Relaxed crystal structures

Tl4GdTe3 (I4/mcm), relaxed in r2SCAN+rVV10:
{"group": "I4/mcm", "cell": {"a": 8.727, "c": 13.095}, "sites": [["Gd", "4c", 0, 0, 0], ["Tl", "16l", 0.144, 0.644, 0.1665], ["Te", "4a", 0, 0, 0.25], ["Te", "8h", 0.3291, 0.8291, 0]]}

GdTi3Te6 (R-3), relaxed in r2SCAN+rVV10:
{"group": "R-3", "cell": {"a": 6.859, "c": 21.356}, "sites": [["Gd", "3a", 0, 0, 0], ["Ti", "6c", 0, 0, 0.164], ["Ti", "3b", 0, 0, 0.5], ["Te", "18f", 0.3457, 0.0016, 0.0897]]}

GdPd3Te6 (R-3), relaxed in r2SCAN+rVV10:
{"group": "R-3", "cell": {"a": 6.972, "c": 19.677}, "sites": [["Gd", "3a", 0, 0, 0], ["Pd", "6c", 0, 0, 0.1635], ["Pd", "3b", 0, 0, 0.5], ["Te", "18f", 0.3483, 0.0034, 0.0932]]}

GdV3Te6 (P-1), relaxed in r2SCAN+rVV10:
{"group": "P-1", "cell": {"a": 6.748, "b": 6.752, "c": 7.968, "alpha": 66.14, "beta": 65.77, "gamma": 63.8}, "sites": [["Gd", "1a", 0, 0, 0], ["V", "1h", 0.5, 0.5, 0.5], ["V", "2i", 0.1635, 0.1638, 0.5059], ["Te", "2i", 0.0809, 0.4458, 0.723], ["Te", "2i", 0.261, 0.8997, 0.2759], ["Te", "2i", 0.4253, 0.7591, 0.7259]]}

Pb4GdTe5 (C2/m), relaxed in r2SCAN+rVV10:
{"group": "C2/m", "cell": {"a": 14.108, "b": 6.457, "c": 10.071, "beta": 132.27}, "sites": [["Pb", "4i", 0.2013, 0, 0.8023], ["Pb", "4i", 0.3949, 0, 0.5954], ["Gd", "2a", 0, 0, 0], ["Te", "2b", 0, 0.5, 0], ["Te", "4i", 0.0946, 0, 0.3843], ["Te", "4i", 0.2898, 0, 0.1886]]}

GdRh3Te6 (R-3), relaxed in r2SCAN+rVV10:
{"group": "R-3", "cell": {"a": 6.975, "c": 19.19}, "sites": [["Gd", "3a", 0, 0, 0], ["Rh", "6c", 0, 0, 0.1622], ["Rh", "3b", 0, 0, 0.5], ["Te", "18f", 0.3493, 0.0039, 0.097]]}

GdIn4Te5 (I4/m), relaxed in r2SCAN+rVV10:
{"group": "I4/m", "cell": {"a": 10.099, "c": 6.126}, "sites": [["Gd", "2a", 0, 0, 0], ["In", "8h", 0.197, 0.3938, 0], ["Te", "2b", 0, 0, 0.5], ["Te", "8h", 0.294, 0.0998, 0]]}

RbGdTe4 (P4/nbm), relaxed in r2SCAN+rVV10:
{"group": "P4/nbm", "origin": 2, "cell": {"a": 6.871, "c": 8.99}, "sites": [["Gd", "2a", 0.25, 0.25, 0], ["Rb", "2b", 0.25, 0.25, 0.5], ["Te", "8m", 0.1061, 0.8939, 0.2051]]}

GdTi3Te6 (C2/m), relaxed in r2SCAN+rVV10:
{"group": "C2/m", "cell": {"a": 6.878, "b": 11.916, "c": 7.423, "beta": 109.35}, "sites": [["Gd", "2b", 0, 0.5, 0], ["Ti", "2c", 0, 0, 0.5], ["Ti", "4h", 0, 0.3584, 0.5], ["Te", "4i", 0.2259, 0, 0.2457], ["Te", "8j", 0.2555, 0.3261, 0.2771]]}

GdNb3Te6 (Cm), relaxed in r2SCAN:
{"group": "Cm", "cell": {"a": 6.806, "b": 11.847, "c": 7.6, "beta": 108.67}, "sites": [["Gd", "2a", 0, 0.5, 0], ["Nb", "2a", 0.9544, 0, 0.508], ["Nb", "4b", 0.0693, 0.3739, 0.5172], ["Te", "2a", 0.2548, 0, 0.279], ["Te", "2a", 0.8213, 0, 0.8061], ["Te", "4b", 0.2816, 0.3234, 0.2718], ["Te", "4b", 0.7692, 0.3298, 0.7191]]}

GdTi3Te6 (R-3), relaxed in r2SCAN:
{"group": "R-3", "cell": {"a": 7.165, "c": 19.333}, "sites": [["Gd", "3b", 0, 0, 0.5], ["Ti", "6c", 0, 0, 0.1587], ["Ti", "3a", 0, 0, 0], ["Te", "18f", 0.3386, 0.0248, 0.0805]]}

GdTi3Te6 (R-3), relaxed in r2SCAN:
{"group": "R-3", "cell": {"a": 7.185, "c": 19.587}, "sites": [["Gd", "3a", 0, 0, 0], ["Ti", "3b", 0, 0, 0.5], ["Ti", "6c", 0, 0, 0.3395], ["Te", "18f", 0.0041, 0.3588, 0.9153]]}

Gd2Ti5Te12 (P-3), relaxed in r2SCAN+rVV10:
{"group": "P-3", "cell": {"a": 7.045, "c": 12.915}, "sites": [["Gd", "2d", "1/3", "2/3", 0.2593], ["Ti", "1a", 0, 0, 0], ["Ti", "2c", 0, 0, 0.2372], ["Ti", "2d", "2/3", "1/3", 0.2575], ["Te", "6g", 0.3411, 0.0194, 0.1171], ["Te", "6g", 0.3305, 0.2946, 0.3757]]}
